Relaxed crystal structures

Ca2Ni16Ga (R3m), relaxed in r2SCAN:
{"group": "R3m", "cell": {"a": 8.269, "c": 12.001}, "sites": [["Ca", "3a", 0, 0, 0], ["Ca", "3a", 0, 0, 0.3089], ["Ni", "3a", 0, 0, 0.5539], ["Ni", "9b", 0.1646, 0.8354, 0.8302], ["Ni", "9b", 0.1663, 0.8337, 0.4848], ["Ni", "9b", 0.1688, 0.8312, 0.1396], ["Ni", "18c", -0.0003, 0.2926, 0.6509], ["Ga", "3a", 0, 0, 0.7487]]}

HfNi12Ga3 (Im-3m), relaxed in r2SCAN:
{"group": "Im-3m", "cell": {"a": 7.157}, "sites": [["Hf", "2a", 0, 0, 0], ["Ga", "6b", 0, 0.5, 0.5], ["Ni", "24h", 0, 0.254, 0.254]]}
